Relaxed structures: P21/c La2Si2O7(011) on Pmc21 AlGaN2(100) [wurtzite (11-20)]

1 cell of La2Si2O7(011) on 3 of AlGaN2(100), with [100] along [010]; the film is strained by +0.2% and −3.3% in the plane and +1.5% along its normal. The learned potential PET-MAD placed the film on the substrate, for up to three pairs of terminations. DFT then relaxed up to 6 Å on each side of the interface, with the rest of the substrate held and the rest of the film rigid, and the same atoms of each slab alone.

The strained slab of P21/c La2Si2O7(011) alone (24 La, 84 O and 24 Si atoms), relaxed in r2SCAN+rVV10:
132
Lattice="0 5.4351 0 -15.2632 0 0 0 0 34.56" pbc="T T F"
La -3.602 0.759 6.54
La -13.166 0.589 6.686
O -5.255 2.322 6.688
O -12.723 3.717 6.917
O -5.53 4.977 6.952
O -2.414 4.415 7.163
O -11.234 1.022 7.4
Si -5.477 3.548 7.742
La -7.417 0.976 7.792
O -14.477 2.057 7.969
O -2.402 1.902 8.085
O -14.655 4.808 8.07
Si -13.72 3.477 8.17
O -6.854 3.219 8.489
Si -2.67 3.474 8.469
O -9.246 5.061 8.477
Si -10.269 0.868 8.679
O -9.272 2.135 8.829
O -4.264 3.619 8.829
La -0.657 0.767 9.484
O -13.099 3.501 9.707
O -1.828 3.945 9.752
O -7.004 0.393 9.883
O -11.178 0.733 10.031
La -8.305 3.634 10.397
O -4.731 0.993 10.952
O -15.018 2.251 11.114
Si -13.95 3.473 11.102
Si -6.316 0.793 11.281
O -2.113 1.164 11.333
O -14.817 4.839 11.36
Si -10.653 0.8 11.557
O -6.923 2.145 11.943
O -9.613 5.011 11.914
Si -3.539 0.977 12.029
O -9.85 2.157 11.983
La -1.694 3.587 12.106
O -6.649 4.997 12.285
O -13.126 3.156 12.451
O -11.873 0.5 12.552
O -3.525 5.07 12.918
O -3.628 2.205 13.103
La -14.073 0.911 13.274
La -11.184 3.669 13.471
La -8.345 0.859 13.706
La -5.453 3.612 13.902
O -0.633 2.313 14.075
O -0.737 4.885 14.251
O -7.656 4.014 14.622
O -6.401 1.36 14.723
O -12.881 4.961 14.891
La -2.568 0.931 15.073
O -12.63 2.373 15.198
O -9.679 2.365 15.196
Si -0.713 3.54 15.169
O -9.902 4.95 15.284
Si -8.873 3.717 15.626
O -4.679 5.092 15.742
Si -13.183 3.728 15.904
Si -5.539 1.007 16.031
O -2.084 3.268 15.951
O -4.514 2.256 16.14
O -14.763 3.557 16.235
La -11.309 0.902 16.716
O -8.411 3.718 17.179
O -2.447 0.441 17.311
O -12.394 4.105 17.253
O -6.427 0.834 17.385
La -3.534 3.651 17.846
O -0.08 1.002 18.331
O -10.326 2.295 18.424
Si -9.299 3.543 18.532
O -12.758 1.286 18.606
Si -1.66 0.823 18.661
O -10.158 4.892 18.822
Si -5.967 0.834 18.939
O -4.935 5.039 19.281
Si -14.127 1.01 19.393
O -5.163 2.186 19.372
O -2.217 2.178 19.364
La -12.269 3.615 19.495
O -1.962 5.025 19.673
O -8.438 3.185 19.839
O -7.185 0.529 19.94
O -14.101 5.099 20.307
O -14.204 2.234 20.492
La -9.386 0.94 20.663
La -6.497 3.698 20.859
La -3.658 0.888 21.094
La -0.765 3.64 21.291
O -11.209 2.342 21.463
O -11.312 4.913 21.639
O -2.969 4.043 22.01
O -1.714 1.389 22.112
O -8.193 4.989 22.279
La -13.144 0.96 22.461
O -7.942 2.402 22.586
O -4.992 2.394 22.584
Si -11.289 3.569 22.558
O -5.215 4.979 22.672
Si -4.184 3.746 23.009
O -0.02 5.144 23.189
O -12.707 3.382 23.255
Si -8.51 3.751 23.28
O -15.088 2.303 23.448
Si -0.884 1.074 23.458
O -10.092 3.567 23.617
La -6.522 0.915 24.189
O -3.662 3.804 24.529
O -7.8 4.115 24.675
O -13.028 0.6 24.791
O -1.724 1.031 24.854
La -14.181 3.785 25.105
O -10.583 0.961 25.667
O -5.558 2.414 25.763
Si -4.563 3.689 25.884
Si -12.17 1.062 26.063
O -7.997 1.32 26.054
O -5.589 4.928 26.076
Si -1.111 1.072 26.397
O -12.45 2.622 26.48
O -0.17 5.18 26.506
O -0.388 2.507 26.595
Si -9.387 0.987 26.776
La -7.416 3.557 26.783
O -3.568 3.557 27.138
O -12.402 0.087 27.343
O -9.359 4.973 27.524
O -2.106 0.815 27.645
O -9.621 2.199 27.842
La -1.668 3.976 27.925
La -11.258 3.757 28.048

The interface (36 Al, 36 Ga, 24 La, 72 N, 84 O and 24 Si atoms), relaxed in r2SCAN+rVV10:
276
Lattice="0 5.4351 0 -15.2632 0 0 0 0 53.76" pbc="T T F"
N -12.029 1.844 6.819
N -6.941 1.844 6.819
N -1.853 1.844 6.819
N -14.574 3.591 6.819
N -9.486 3.591 6.819
N -4.398 3.591 6.819
Al -10.269 1.993 7.031
Al -5.181 1.993 7.031
Al -0.094 1.993 7.031
Al -12.814 3.441 7.034
Al -7.726 3.441 7.034
Al -2.639 3.441 7.034
Ga -12.71 0.9 8.335
Ga -7.622 0.9 8.335
Ga -2.534 0.9 8.335
Ga -15.253 4.534 8.336
Ga -10.166 4.534 8.336
Ga -5.078 4.534 8.336
N -14.666 0.937 8.387
N -9.578 0.937 8.387
N -4.49 0.937 8.387
N -12.123 4.497 8.389
N -7.035 4.497 8.389
N -1.947 4.497 8.389
Al -15.261 1.819 9.977
N -12.069 1.841 9.953
Al -10.173 1.819 9.977
N -6.981 1.841 9.953
Al -5.085 1.819 9.977
N -1.893 1.841 9.953
N -14.613 3.593 9.953
Al -12.718 3.615 9.978
N -9.526 3.593 9.953
Al -7.63 3.615 9.978
N -4.438 3.593 9.953
Al -2.542 3.615 9.978
N -14.675 0.94 11.53
Ga -12.716 0.913 11.527
N -9.587 0.94 11.53
Ga -7.629 0.913 11.527
N -4.5 0.94 11.53
Ga -2.541 0.913 11.527
Ga -15.26 4.521 11.527
N -12.131 4.494 11.531
Ga -10.172 4.521 11.527
N -7.043 4.494 11.531
Ga -5.084 4.521 11.527
N -1.956 4.494 11.531
Al -10.176 1.816 13.096
Al -5.088 1.816 13.096
Al 0 1.816 13.096
N -12.064 1.854 13.096
N -6.976 1.854 13.096
N -1.889 1.854 13.096
N -14.608 3.581 13.096
Al -12.72 3.619 13.096
N -9.52 3.581 13.096
Al -7.632 3.619 13.096
N -4.433 3.581 13.096
Al -2.544 3.619 13.096
N -14.683 0.944 14.666
Ga -12.722 0.915 14.666
N -9.595 0.944 14.666
Ga -7.634 0.915 14.666
N -4.507 0.944 14.666
Ga -2.546 0.915 14.666
N -12.139 4.491 14.666
Ga -10.178 4.52 14.666
N -7.051 4.491 14.666
Ga -5.09 4.52 14.666
N -1.963 4.491 14.666
Ga -0.002 4.52 14.666
Al -10.176 1.816 16.237
Al -5.088 1.816 16.237
Al 0 1.816 16.237
N -12.064 1.854 16.237
N -6.976 1.854 16.237
N -1.889 1.854 16.237
N -14.608 3.581 16.237
Al -12.72 3.619 16.237
N -9.52 3.581 16.237
Al -7.632 3.619 16.237
N -4.433 3.581 16.237
Al -2.544 3.619 16.237
N -14.683 0.944 17.808
Ga -12.722 0.915 17.808
N -9.595 0.944 17.808
Ga -7.634 0.915 17.808
N -4.507 0.944 17.808
Ga -2.546 0.915 17.808
N -12.139 4.491 17.808
Ga -10.178 4.52 17.808
N -7.051 4.491 17.808
Ga -5.09 4.52 17.808
N -1.963 4.491 17.808
Ga -0.002 4.52 17.808
N -12.069 1.846 19.375
Al -10.176 1.808 19.368
N -6.974 1.832 19.389
Al -5.084 1.813 19.397
Al -0.009 1.837 19.365
N -1.899 1.862 19.381
N -14.618 3.607 19.396
Al -12.725 3.611 19.366
N -9.514 3.568 19.361
Al -7.619 3.601 19.369
N -4.44 3.591 19.405
Al -2.553 3.632 19.389
Ga -12.729 0.897 20.938
N -9.58 0.913 20.9
N -14.687 0.995 20.926
N -12.133 4.475 20.925
Ga -10.171 4.507 20.91
N -7.037 4.458 20.934
Ga -7.627 0.874 20.955
Ga -2.555 0.937 20.951
N -4.512 0.952 20.977
Ga -5.081 4.514 21.01
N -1.974 4.509 20.963
Ga -0.013 4.576 20.956
N -12.019 1.807 22.496
Al -10.148 1.772 22.496
Al -15.221 1.927 22.509
N -1.863 1.894 22.55
N -9.507 3.528 22.484
Al -12.701 3.562 22.473
Al -7.624 3.555 22.483
N -6.996 1.791 22.572
Al -5.114 1.802 22.601
N -4.452 3.57 22.631
Al -2.566 3.642 22.568
N -14.602 3.697 22.594
Ga -2.725 0.832 23.894
N -14.432 1.096 23.92
Ga -10.278 4.594 23.867
Ga -0.133 4.944 23.944
Ga -12.598 0.701 24.001
Ga -7.729 0.739 24.05
N -9.586 0.851 23.97
N -7.067 4.406 23.999
N -4.531 0.904 24.098
N -12.105 4.319 24.051
N -1.965 4.579 24.059
Ga -5.174 4.572 24.197
La -13.692 3.001 25.66
O -12.091 1.26 25.848
O -15.166 4.778 25.933
O -7.378 1.006 26.007
O -0.736 1.922 26.021
La -7.562 3.51 26.134
O -5.277 3.845 26.108
La -2.136 3.684 26.651
Si -0.205 0.675 26.891
O -9.34 4.881 26.9
O -9.383 2.218 27.01
Si -8.588 0.844 27.126
O -12.528 4.387 27.193
Si -12.497 0.559 27.281
O -14.028 1.182 27.489
O -3.931 2.195 27.571
Si -4.772 3.543 27.664
O -1.228 0.104 27.941
O -3.814 4.77 27.991
La -10.691 3.483 28.449
O -7.899 0.795 28.634
O -11.686 1.104 28.557
O -1.643 2.921 28.777
O -5.944 3.495 28.841
La -2.929 0.91 29.443
O -14.711 3.687 29.861
Si -8.722 0.736 30.047
O -9.766 4.935 30.069
Si -1.043 3.453 30.157
O -9.591 2.092 30.314
O -12.097 3.823 30.313
Si -5.427 3.508 30.438
O -4.407 2.28 30.804
O -4.605 4.844 30.901
O -1.643 4.778 30.888
La -11.712 0.838 31.024
Si -13.551 3.663 30.957
O -1.404 2.248 31.203
O -7.881 0.408 31.369
O -6.628 3.187 31.47
O -13.543 2.322 31.836
O -13.646 4.892 32.021
La -8.829 3.598 32.192
La -5.939 0.921 32.389
La -3.1 3.546 32.624
La -0.208 0.863 32.82
O -10.652 5 32.992
O -10.755 2.136 33.169
O -2.411 1.266 33.539
O -1.156 4.047 33.641
O -7.636 2.212 33.808
La -12.586 3.617 33.991
Si -10.731 0.792 34.087
O -7.385 5.059 34.116
O -4.434 5.052 34.114
O -4.657 2.202 34.201
Si -3.628 0.969 34.544
O -14.697 2.344 34.66
Si -7.938 0.98 34.822
O -12.103 0.52 34.869
Si -0.294 3.693 34.949
O -14.532 4.942 35.057
O -9.518 0.809 35.153
La -6.064 3.588 35.634
O -3.166 0.97 36.097
O -7.149 1.357 36.171
O -12.465 3.127 36.229
O -1.182 3.52 36.303
La -13.553 0.903 36.763
O -10.098 3.689 37.248
O -5.081 4.982 37.342
Si -4.054 0.795 37.45
O -7.513 3.972 37.523
Si -11.678 3.51 37.578
O -4.913 2.144 37.74
Si -0.722 3.521 37.857
O -14.954 2.291 38.199
Si -8.882 3.697 38.31
O -15.181 4.873 38.289
O -12.235 4.864 38.281
La -7.024 0.867 38.413
O -11.98 2.277 38.591
O -3.193 0.437 38.757
O -1.94 3.216 38.858
O -8.856 2.35 39.224
O -8.959 4.921 39.409
La -4.141 3.627 39.58
La -1.252 0.95 39.777
La -13.676 3.575 40.012
La -10.784 0.892 40.209
O -5.964 5.029 40.381
O -6.067 2.165 40.557
O -12.987 1.295 40.928
O -11.732 4.076 41.03
O -2.948 2.241 41.197
La -7.899 3.646 41.379
Si -6.043 0.821 41.475
O -15.01 5.081 41.502
O -2.697 5.088 41.504
O -15.233 2.23 41.59
Si -14.202 0.998 41.927
O -10.039 2.396 42.107
O -7.462 0.633 42.173
Si -3.265 1.003 42.198
Si -10.902 3.761 42.376
O -9.843 4.99 42.366
O -4.847 0.819 42.535
La -1.277 3.602 43.107
O -13.68 1.056 43.447
O -2.555 1.367 43.593
O -7.783 3.287 43.709
O -11.743 3.718 43.772
La -8.936 1.037 44.022
O -5.338 3.648 44.585
O -0.313 5.101 44.681
Si -14.581 0.94 44.802
O -0.344 2.18 44.994
Si -6.925 3.749 44.981
O -2.752 4.007 44.971
Si -11.129 3.759 45.315
O -10.188 2.432 45.424
O -7.205 5.309 45.398
O -10.407 5.194 45.513
La -2.171 0.809 45.701
Si -4.142 3.674 45.693
O -13.587 0.809 46.055
O -7.157 2.774 46.261
O -4.114 2.225 46.442
O -12.125 3.502 46.562
La -11.687 1.228 46.843
O -4.376 4.886 46.76
La -6.013 1.009 46.965
